Relaxed structures: Fm-3m HoTe(100) on Fm-3m ZrO2(111)

3 cells of HoTe(100) on 5 of ZrO2(111), with [001] along [1-21]; the film is strained by +2.2% and −1.7% in the plane and +0.2% along its normal. The learned potential PET-MAD placed the film on the substrate, for up to three pairs of terminations. DFT then relaxed up to 6 Å on each side of the interface, with the rest of the substrate held and the rest of the film rigid, and the same atoms of each slab alone.

The interface (12 Ho, 70 O, 12 Te and 35 Zr atoms), relaxed in r2SCAN+rVV10:
129
Lattice="0 6.2226 0 -8.9815 -3.1113 0 0 0 44.8" pbc="T T F"
O -8.979 -1.037 6.695
O -5.386 -1.037 6.695
O -7.182 2.074 6.695
O -3.59 2.074 6.695
O -1.793 5.186 6.695
Zr -7.187 -0.008 7.489
Zr -3.594 -0.008 7.489
Zr -5.391 3.103 7.489
Zr -1.798 3.103 7.489
Zr -0.002 6.214 7.489
O -7.183 -2.076 8.229
O -8.979 1.035 8.229
O -5.387 1.035 8.229
O -1.794 1.035 8.229
O -3.591 4.146 8.229
O -7.184 -0.002 9.637
O -3.592 -0.002 9.637
O -5.388 3.109 9.637
O -1.796 3.109 9.637
O 0.001 6.22 9.637
Zr -7.19 -2.076 10.382
Zr -5.393 1.035 10.382
Zr -1.801 1.035 10.382
Zr -3.597 4.146 10.382
Zr -0.004 4.146 10.382
O -5.388 -1.039 11.111
O -7.184 2.072 11.111
O -3.592 2.072 11.111
O 0.001 2.073 11.111
O -1.796 5.184 11.111
O -7.185 -2.074 12.581
O -5.389 1.037 12.581
O -1.796 1.037 12.581
O -3.593 4.148 12.581
O 0 4.148 12.581
Zr -5.389 -1.037 13.315
Zr -7.185 2.074 13.315
Zr -3.593 2.074 13.315
Zr 0 2.074 13.315
Zr -1.796 5.186 13.315
O -7.185 0 14.048
O -3.593 0 14.048
O 0 0 14.048
O -5.389 3.111 14.048
O -1.796 3.111 14.048
O -5.389 -1.037 15.514
O -7.185 2.074 15.514
O -3.593 2.074 15.514
O 0 2.074 15.514
O -1.796 5.186 15.514
Zr -7.185 0 16.248
Zr -3.593 0 16.248
Zr 0 0 16.248
Zr -5.389 3.111 16.248
Zr -1.796 3.111 16.248
O -7.185 -2.074 16.981
O -5.389 1.037 16.981
O -1.796 1.037 16.981
O -3.593 4.148 16.981
O 0 4.148 16.981
O -7.185 0 18.448
O -3.593 0 18.448
O 0 0 18.448
O -5.389 3.111 18.448
O -1.796 3.111 18.448
Zr -7.185 -2.074 19.181
Zr -5.389 1.037 19.181
Zr -1.796 1.037 19.181
Zr -3.593 4.148 19.181
Zr 0 4.148 19.181
O -5.389 -1.037 19.915
O -7.185 2.074 19.915
O -3.593 2.074 19.915
O 0 2.074 19.915
O -1.796 5.186 19.915
O -7.157 -2.072 21.371
O -5.37 1.047 21.391
O -1.823 1.04 21.372
O -3.609 4.156 21.391
O 0.001 4.13 21.46
Zr -8.979 -1.038 22.073
Zr -5.405 -1.026 22.084
Zr -7.172 2.032 22.121
Zr -3.573 2.084 22.086
Zr -1.808 5.144 22.121
O -8.98 -3.042 22.768
O -7.033 -0.057 22.925
O -1.945 3.054 22.926
O -3.541 0.023 22.957
O -5.441 3.137 22.956
O -8.979 -0.878 24.158
O -7.383 1.969 24.293
O -1.598 5.081 24.293
O -5.234 -0.981 24.738
O -3.745 2.13 24.731
Zr -8.98 -2.863 24.855
Zr -3.35 -0.067 25.066
Zr -5.628 3.046 25.063
Zr -7.186 -0.027 25.194
Zr -1.796 3.083 25.189
O -7.303 -2.084 25.654
O -1.675 1.028 25.65
O -6.008 1.439 26.291
O -2.97 4.546 26.293
O -0.003 3.24 26.356
Te -0.002 5.7 28.184
Te -5.979 -1.31 28.301
Te -3.007 1.796 28.291
Ho -6.038 1.774 28.473
Ho -0.004 2.577 28.486
Ho -2.947 4.885 28.477
Ho -2.939 2.267 31.246
Ho -0.006 4.938 31.163
Ho -6.031 -0.881 31.258
Te -8.978 -1.204 31.639
Te -3 -0.899 31.617
Te -5.977 2.187 31.606
Te -5.989 -1.019 34.322
Te -2.995 2.092 34.322
Te -0.001 5.204 34.322
Ho -2.994 -1.021 34.864
Ho -5.988 2.091 34.864
Ho -0.001 2.091 34.864
Ho -5.992 -1.014 37.276
Ho -2.998 2.097 37.276
Ho -0.004 5.208 37.276
Te -2.998 -1.014 37.968
Te -5.992 2.097 37.968
Te -0.004 2.097 37.968

The strained slab of Fm-3m HoTe(100) alone (12 Ho and 12 Te atoms), relaxed in r2SCAN+rVV10:
24
Lattice="0 6.2226 0 -8.9815 -3.1113 0 0 0 23.04" pbc="T T F"
Te -5.982 -1.046 6.536
Te -8.975 2.062 6.538
Te -2.987 2.059 6.537
Ho -8.975 -1.05 7.263
Ho -5.981 2.066 7.264
Ho -2.989 5.169 7.263
Ho -5.98 -1.058 9.615
Ho -8.974 2.061 9.616
Ho -2.986 2.068 9.615
Te -8.974 -1.05 10.245
Te -5.98 2.056 10.245
Te -2.986 5.178 10.245
Te -5.991 -1.046 12.893
Te -2.997 2.065 12.893
Te -0.003 5.176 12.893
Ho -5.99 2.063 13.435
Ho -0.003 2.063 13.435
Ho -2.996 5.175 13.435
Ho -5.994 -1.041 15.848
Ho -3 2.07 15.848
Ho -0.006 5.181 15.848
Te -5.994 2.07 16.539
Te -0.006 2.07 16.539
Te -3 5.182 16.539
